Relaxed structures: I4/mcm Nb5Ge3(101) on Pna21 ZnGeN2(010)

1 cell of Nb5Ge3(101) on 2 of ZnGeN2(010), with [1-1-1] along [101]; the film is strained by +2.0% and −4.4% in the plane and +1.6% along its normal. The learned potential PET-MAD placed the film on the substrate, for up to three pairs of terminations. DFT then relaxed up to 6 Å on each side of the interface, with the rest of the substrate held and the rest of the film rigid, and the same atoms of each slab alone.

The interface (42 Ge, 48 N, 30 Nb and 24 Zn atoms), relaxed in r2SCAN+rVV10:
144
Lattice="5.1819 5.4392 0 -5.1819 5.4392 0 0 0 46.08" pbc="T T F"
N -2.019 2.27 6.965
N -2.019 7.709 6.965
N -4.432 5.844 7.247
N 0.75 5.844 7.247
Zn -0.15 2.155 7.271
Zn -0.15 7.594 7.271
Ge -2.684 6.152 7.411
Ge 2.498 6.152 7.411
N -1.85 5.062 8.618
N 3.332 5.062 8.618
Zn -2.603 3.211 8.661
Zn 2.579 3.211 8.661
Ge 0.012 5.018 8.716
Ge 0.012 10.457 8.716
N 0.553 3.254 8.821
N 0.553 8.693 8.821
N -4.629 5.97 10.24
N 0.553 5.97 10.24
Ge -0.008 2.307 10.34
Ge -0.008 7.746 10.34
N -1.869 2.367 10.418
Zn -2.593 5.901 10.379
Zn 2.589 5.901 10.379
N -1.868 7.806 10.418
N 0.731 3.08 11.844
N 0.731 8.519 11.844
Ge -2.591 3.138 11.939
Ge 2.591 3.138 11.939
Zn 0.004 4.986 11.932
Zn 0.004 10.426 11.932
N -2.03 4.909 12.036
N 3.152 4.909 12.036
N -2.03 2.189 13.444
N -2.03 7.629 13.444
Zn 0.004 2.267 13.548
Ge -2.591 5.858 13.541
Ge 2.591 5.858 13.541
Zn 0.004 7.706 13.548
N -4.451 5.799 13.636
N 0.73 5.799 13.636
Zn -2.587 3.172 15.142
Zn 2.595 3.172 15.142
Ge 0 5.021 15.149
N -1.86 5.079 15.054
N 3.321 5.079 15.054
Ge 0 10.46 15.149
N 0.561 3.25 15.246
N 0.561 8.689 15.246
N -4.621 5.97 16.654
N 0.561 5.97 16.654
Ge 0 2.301 16.751
N -1.86 2.36 16.846
Zn -2.587 5.892 16.758
Zn 2.595 5.892 16.758
Ge 0 7.741 16.751
N -1.86 7.799 16.846
N 0.731 3.08 18.264
N 0.731 8.519 18.264
Ge -2.591 3.138 18.359
Ge 2.591 3.138 18.359
Zn 0.004 4.986 18.352
Zn 0.004 10.426 18.352
N -2.03 4.909 18.456
N 3.152 4.909 18.456
N -2.03 2.189 19.864
N -2.03 7.629 19.864
Zn -0.005 7.701 19.948
Zn 0.002 2.268 19.964
Ge -2.591 5.861 19.964
Ge 2.592 5.857 19.967
N -4.451 5.807 20.069
N 0.73 5.798 20.059
Zn -2.619 3.182 21.499
N -1.863 5.076 21.484
N 3.319 5.082 21.486
Zn 2.588 3.184 21.557
Ge 0.001 5.01 21.567
N 0.538 8.701 21.634
Ge -0.007 10.474 21.582
N 0.568 3.247 21.656
N -1.856 2.315 23.115
N -4.619 5.963 23.125
N 0.574 5.994 23.052
Ge -0.058 7.742 23.108
Ge 0 2.32 23.175
Zn 2.608 5.843 23.239
Zn -2.585 5.889 23.201
N -1.908 7.784 23.24
Ge -2.537 3.153 24.586
N 0.771 8.546 24.556
N 0.597 3.163 24.71
Zn 0.102 5.114 24.797
Zn -0.025 10.42 24.822
Ge 2.512 2.961 24.89
N 3.095 4.834 24.964
N -1.95 4.905 24.982
Nb 1.054 7.517 26.4
Nb -1.143 3.079 26.689
Nb -1.897 6.054 26.691
Ge 0.594 1.172 26.89
Nb 3.252 5.566 26.868
Ge -1.208 8.498 27.106
Ge 0.623 5.165 27.513
Nb -4.085 4.288 27.95
Nb 1.744 3.024 28.556
Ge 2.395 7.654 28.87
Nb -1.133 4.207 29.228
Ge 3.98 4.241 29.322
Nb -0.331 7.185 29.286
Nb -0.347 1.28 29.513
Ge -2.851 6.201 29.778
Nb 1.745 5.449 30.195
Nb 1.133 9.502 30.821
Ge 0.544 3.326 31.236
Nb -1.954 8.244 31.528
Nb -1.193 5.291 31.66
Ge 4.038 5.291 31.659
Nb -1.956 2.352 31.81
Ge 0.556 7.274 32.068
Nb -4.056 6.51 32.488
Nb 1.74 5.176 33.155
Ge -2.877 4.411 33.575
Nb -0.364 9.333 33.833
Nb -1.127 6.394 33.983
Ge 4.012 6.396 33.983
Nb -0.364 3.46 34.135
Ge 2.294 2.92 34.384
Nb 1.729 7.593 34.782
Nb -4.059 6.264 35.512
Ge 0.537 5.461 35.853
Nb 3.214 4.963 36.118
Ge -1.159 2.061 36.295
Nb -1.22 7.469 36.356
Nb -1.976 4.514 36.494
Ge 0.529 9.401 36.625
Nb 1.055 3.251 37.228
Nb 1.743 7.293 37.724
Ge -2.926 6.543 38.238
Nb -0.418 0.516 38.302
Nb -0.413 5.571 38.557
Nb -0.998 8.593 38.724
Ge -1.191 3.044 38.854
Ge 2.311 4.995 38.876
Nb -3.57 4.162 39.154

The strained slab of I4/mcm Nb5Ge3(101) alone (18 Ge and 30 Nb atoms), relaxed in r2SCAN+rVV10:
48
Lattice="5.1819 5.4392 0 -5.1819 5.4392 0 0 0 25.92" pbc="T T F"
Nb 1.184 7.471 6.634
Ge 0.559 1.254 6.916
Ge -1.189 8.61 6.872
Nb -1.364 3.04 7.054
Nb -1.897 6.09 7.193
Ge 0.585 5.099 7.495
Nb 3.28 5.714 7.484
Nb -4.094 4.359 8.038
Nb 1.791 3.021 8.566
Ge 2.311 7.724 9.163
Nb -0.371 7.182 9.286
Nb -1.106 4.215 9.394
Ge -1.162 9.62 9.464
Nb -0.372 1.282 9.657
Ge -2.862 6.209 9.883
Nb 1.744 5.427 10.303
Nb 1.126 9.536 10.985
Ge 0.535 3.325 11.372
Nb -1.975 8.241 11.644
Nb -1.218 5.288 11.798
Ge 4.013 5.289 11.798
Nb -1.981 2.35 11.949
Ge 0.531 7.272 12.206
Nb -4.081 6.507 12.626
Nb 1.715 5.173 13.294
Ge -2.901 4.408 13.714
Nb -0.388 9.331 13.972
Nb -1.152 6.392 14.121
Ge 3.987 6.394 14.121
Nb -0.389 3.458 14.273
Ge 2.269 2.918 14.523
Nb 1.704 7.591 14.921
Nb -4.084 6.262 15.65
Ge 0.512 5.459 15.991
Nb 3.19 4.96 16.256
Ge -1.184 2.059 16.433
Nb -1.244 7.467 16.494
Nb -2.001 4.511 16.632
Ge 0.504 9.398 16.764
Nb 1.03 3.249 17.366
Nb 1.718 7.291 17.863
Nb -0.442 0.514 18.441
Ge -2.951 6.54 18.376
Nb -0.438 5.569 18.696
Nb -1.023 8.591 18.862
Ge -1.216 3.041 18.992
Ge 2.286 4.992 19.015
Nb -3.595 4.159 19.292

The interface (42 Ge, 48 N, 30 Nb and 24 Zn atoms), relaxed in r2SCAN+rVV10:
144
Lattice="5.1819 5.4392 0 -5.1819 5.4392 0 0 0 46.08" pbc="T T F"
N -2.019 2.27 6.992
N -2.019 7.709 6.992
Zn -0.15 2.155 7.298
N -4.432 5.844 7.274
N 0.75 5.844 7.274
Zn -0.15 7.594 7.298
Ge -2.684 6.152 7.438
Ge 2.498 6.152 7.438
N -1.85 5.062 8.645
N 3.332 5.062 8.645
Zn -2.603 3.211 8.688
Zn 2.579 3.211 8.688
Ge 0.012 5.018 8.743
Ge 0.012 10.457 8.743
N 0.553 3.254 8.848
N 0.553 8.693 8.848
N -4.629 5.97 10.268
N 0.553 5.97 10.268
Ge -0.008 2.307 10.367
N -1.869 2.367 10.445
Zn -2.593 5.901 10.407
Zn 2.589 5.901 10.407
Ge -0.008 7.746 10.367
N -1.868 7.806 10.445
N 0.731 3.08 11.871
N 0.731 8.519 11.871
Ge -2.591 3.138 11.966
Ge 2.591 3.138 11.966
Zn 0.004 4.986 11.959
Zn 0.004 10.426 11.959
N -2.03 4.909 12.063
N 3.152 4.909 12.063
N -2.03 2.189 13.471
N -2.03 7.629 13.471
Zn 0.004 2.267 13.575
Ge -2.591 5.858 13.568
Ge 2.591 5.858 13.568
Zn 0.004 7.706 13.575
N -4.451 5.799 13.663
N 0.73 5.799 13.663
N -1.86 5.079 15.081
N 3.321 5.079 15.081
Zn -2.587 3.172 15.169
Zn 2.595 3.172 15.169
Ge 0 5.021 15.176
Ge 0 10.46 15.176
N 0.561 3.25 15.273
N 0.561 8.689 15.273
N -4.621 5.97 16.681
N 0.561 5.97 16.681
Ge 0 2.301 16.778
Zn -2.587 5.892 16.785
Zn 2.595 5.892 16.785
Ge 0 7.741 16.778
N -1.86 2.36 16.873
N -1.86 7.799 16.873
N 0.731 3.08 18.291
N 0.731 8.519 18.291
Ge -2.591 3.138 18.386
Ge 2.591 3.138 18.386
Zn 0.004 4.986 18.379
Zn 0.004 10.426 18.379
N -2.03 4.909 18.483
N 3.152 4.909 18.483
N -2.03 2.189 19.891
N -2.03 7.629 19.891
Zn -0.007 2.248 19.958
Ge -2.591 5.857 19.993
Ge 2.589 5.859 20.002
Zn 0 7.695 19.978
N -4.452 5.79 20.083
N 0.73 5.801 20.095
N -1.856 5.092 21.514
N 3.312 5.096 21.535
Zn -2.59 3.189 21.573
N 0.554 3.239 21.608
Zn 2.581 3.194 21.551
Ge 0.006 5.01 21.61
Ge -0.007 10.443 21.593
N 0.568 8.677 21.658
Ge 0.004 2.293 23.114
N -4.614 5.95 23.096
Ge 0.003 7.715 23.148
N -1.847 2.358 23.243
Zn -2.573 5.91 23.22
N 0.545 5.936 23.154
N -1.841 7.84 23.231
Zn 2.576 5.914 23.306
N 0.763 3.14 24.518
N 0.762 8.515 24.613
Ge 2.594 3.284 24.694
Ge -2.48 3.155 24.798
Zn -0.058 10.414 24.828
N -2.131 4.991 25.005
Zn -0.055 5.019 24.994
N 3.164 5.038 25.125
Nb -3.439 6.59 26.058
Nb 0.891 7.98 26.601
Nb 3.569 6.604 26.805
Ge 0.256 3.133 27.113
Nb 3.047 3.775 27.201
Nb -2.146 4.244 27.344
Ge -1.226 6.758 27.272
Ge 0.373 10.248 27.704
Nb 0.916 5.452 28.157
Nb -3.614 6.891 28.792
Ge 2.149 7.618 29.093
Nb 3.849 5.694 29.483
Nb -0.566 8.143 29.511
Ge -1.377 5.645 29.568
Nb -0.572 3.137 29.809
Ge 2.124 3.712 30.002
Nb -3.625 4.414 30.412
Nb 0.905 5.802 31.068
Ge 0.344 1.089 31.492
Nb -2.165 7.091 31.754
Ge -1.357 4.589 31.906
Nb 3.776 4.59 31.906
Nb 3.013 7.528 32.057
Ge 0.343 8.045 32.314
Nb 0.914 3.37 32.734
Nb -3.655 4.705 33.402
Ge 2.093 5.47 33.822
Nb -0.576 5.986 34.08
Ge -1.375 3.491 34.223
Nb -1.346 8.926 34.228
Nb -0.584 0.994 34.377
Ge -3.103 6.957 34.618
Nb 1.519 7.731 35.035
Nb 0.903 3.608 35.764
Ge 0.34 9.873 36.093
Nb -2.168 4.896 36.379
Ge -1.37 2.374 36.54
Nb -1.425 7.836 36.566
Nb 3 5.353 36.672
Ge 0.332 5.915 36.895
Nb 0.892 1.179 37.513
Nb 1.46 8.066 37.968
Ge 2.027 3.416 38.362
Nb -0.644 3.917 38.54
Nb -0.538 9.741 38.775
Nb -1.315 6.827 38.878
Ge 3.692 6.816 38.921
Ge -3.038 4.876 39.172

The strained slab of I4/mcm Nb5Ge3(101) alone (18 Ge and 30 Nb atoms), relaxed in r2SCAN+rVV10:
48
Lattice="5.1819 5.4392 0 -5.1819 5.4392 0 0 0 26.88" pbc="T T F"
Nb -3.749 6.472 6.945
Nb 1.134 7.821 7.403
Ge 0.269 3.267 7.608
Ge -1.295 6.726 7.648
Nb 2.918 3.754 8.047
Nb 3.643 6.789 7.966
Nb -2.18 4.234 8.349
Ge 0.289 10.111 8.452
Nb 0.858 5.527 8.907
Nb -3.639 6.86 9.521
Ge 2.097 7.605 10.021
Nb -0.604 8.12 10.149
Nb 3.842 5.663 10.328
Ge -1.398 5.681 10.358
Nb -0.589 3.157 10.555
Ge 2.096 3.691 10.78
Nb -3.661 4.418 11.239
Nb 0.898 5.797 11.868
Ge 0.326 1.101 12.285
Nb -2.185 7.079 12.544
Ge -1.376 4.577 12.696
Nb 3.757 4.577 12.697
Nb 2.994 7.516 12.848
Ge 0.323 8.033 13.105
Nb 0.894 3.358 13.525
Nb -3.674 4.692 14.193
Ge 2.073 5.457 14.613
Nb -0.596 5.974 14.87
Ge -1.395 3.478 15.014
Nb -1.365 8.914 15.018
Nb -0.604 0.981 15.168
Ge -3.123 6.944 15.408
Nb 1.499 7.719 15.825
Nb 0.883 3.596 16.555
Ge 0.32 9.861 16.884
Nb -2.188 4.884 17.17
Ge -1.39 2.362 17.331
Nb -1.445 7.824 17.357
Nb 2.981 5.341 17.463
Ge 0.312 5.903 17.686
Nb 0.873 1.167 18.304
Nb 1.441 8.054 18.759
Ge 2.007 3.404 19.152
Nb -0.664 3.904 19.331
Nb -0.557 9.729 19.566
Nb -1.335 6.815 19.668
Ge 3.672 6.803 19.711
Ge -3.057 4.863 19.963

The interface (42 Ge, 48 N, 30 Nb and 24 Zn atoms), relaxed in r2SCAN+rVV10:
144
Lattice="5.1819 5.4392 0 -5.1819 5.4392 0 0 0 46.08" pbc="T T F"
N 0.705 3.039 7.02
N 0.705 8.478 7.02
Zn -0.115 4.74 7.339
N -2.021 4.91 7.272
N 3.161 4.91 7.272
Zn -0.115 10.179 7.339
Ge -2.808 3.295 7.428
Ge 2.374 3.295 7.428
N -2.013 2.18 8.644
N -2.013 7.619 8.644
Zn -0.003 2.222 8.7
Ge -2.602 5.865 8.749
Ge 2.58 5.865 8.749
Zn -0.003 7.662 8.7
N -4.459 5.786 8.854
N 0.723 5.786 8.854
N -1.867 5.092 10.278
N 3.314 5.092 10.278
Zn -2.597 3.19 10.406
Zn 2.585 3.19 10.406
Ge -0.005 5.018 10.385
Ge -0.005 10.457 10.385
N 0.551 3.241 10.458
N 0.551 8.68 10.458
N -4.621 5.97 11.877
N 0.561 5.97 11.877
Ge 0 2.301 11.973
Zn -2.587 5.892 11.98
Zn 2.595 5.892 11.98
Ge 0 7.741 11.973
N -1.86 2.36 12.068
N -1.86 7.799 12.068
N 0.731 3.08 13.486
N 0.731 8.519 13.486
Ge -2.591 3.138 13.582
Ge 2.591 3.138 13.582
Zn 0.004 4.986 13.574
Zn 0.004 10.426 13.574
N -2.03 4.909 13.678
N 3.152 4.909 13.678
N -2.03 2.189 15.086
N -2.03 7.629 15.086
Zn 0.004 2.267 15.19
Ge -2.591 5.858 15.183
Ge 2.591 5.858 15.183
Zn 0.004 7.706 15.19
N -4.451 5.799 15.278
N 0.73 5.799 15.278
N -1.86 5.079 16.696
N 3.321 5.079 16.696
Zn -2.587 3.172 16.784
Zn 2.595 3.172 16.784
Ge 0 5.021 16.791
Ge 0 10.46 16.791
N 0.561 3.25 16.888
N 0.561 8.689 16.888
N -4.621 5.97 18.296
N 0.561 5.97 18.296
Ge 0 2.301 18.393
Zn -2.587 5.892 18.4
Zn 2.595 5.892 18.4
Ge 0 7.741 18.393
N -1.86 2.36 18.488
N -1.86 7.799 18.488
N 0.731 3.08 19.906
N 0.731 8.519 19.906
Ge -2.593 3.137 20.01
Ge 2.589 3.138 19.995
Zn -0.005 4.98 19.975
Zn 0.005 10.419 19.98
N -2.033 4.905 20.085
N 3.156 4.907 20.078
N -2.042 2.21 21.545
N -2.022 7.62 21.494
Zn -0.005 2.271 21.614
N 0.725 5.817 21.639
Ge -2.603 5.853 21.578
Ge 2.579 5.872 21.557
Zn 0.021 7.721 21.645
N -4.459 5.805 21.669
N -1.861 5.075 23.085
N 3.315 5.075 23.061
Zn 2.621 3.13 23.168
Ge -0.001 5.07 23.168
Ge -0.005 10.446 23.175
Zn -2.633 3.203 23.334
N 0.571 3.298 23.288
N 0.52 8.687 23.366
N -4.617 5.999 24.62
N 0.61 6.039 24.613
Zn 2.595 6.153 24.561
Zn -2.478 5.923 24.772
Ge -0.015 2.361 24.878
N -1.972 7.891 25.057
Ge 0.016 7.881 25.093
N -1.859 2.452 25.17
Nb 1.821 3.9 25.824
Nb -4.362 5.237 26.558
Nb -1.743 3.98 26.835
Ge 0.172 5.809 27.06
Nb 2.995 6.576 27.176
Ge 3.806 4.143 27.324
Nb -2.23 6.995 27.309
Ge 0.324 2.068 27.727
Nb 0.783 8.166 27.975
Nb 1.467 4.192 28.766
Ge -3.173 4.886 29.082
Nb -1.438 2.981 29.436
Nb 4.51 5.437 29.526
Ge -1.462 8.367 29.532
Nb -0.687 5.849 29.74
Ge 1.997 6.455 29.952
Nb 1.448 1.714 30.375
Nb 0.791 8.529 31.043
Ge 0.234 3.822 31.447
Nb 2.906 4.379 31.715
Nb -1.517 1.878 31.867
Ge -1.468 7.316 31.867
Nb -2.28 4.816 32.018
Ge -4.95 5.333 32.275
Nb 0.802 6.098 32.695
Nb 1.416 1.993 33.363
Ge 1.982 8.197 33.783
Nb -0.687 8.713 34.041
Ge -1.486 6.218 34.184
Nb 3.725 6.214 34.189
Nb -0.695 3.721 34.338
Ge 1.968 4.245 34.579
Nb -3.774 5.019 34.996
Nb 0.791 6.336 35.725
Ge 0.229 1.722 36.054
Nb -2.279 7.624 36.34
Ge -1.482 5.101 36.501
Nb 3.645 5.124 36.527
Nb -2.293 2.641 36.633
Ge 0.221 8.642 36.856
Nb 0.781 3.906 37.474
Nb -3.833 5.354 37.929
Ge 1.915 6.143 38.323
Nb -0.756 6.644 38.502
Nb -0.649 1.59 38.736
Nb 3.756 4.115 38.839
Ge -1.601 4.104 38.882
Ge 2.033 2.164 39.133
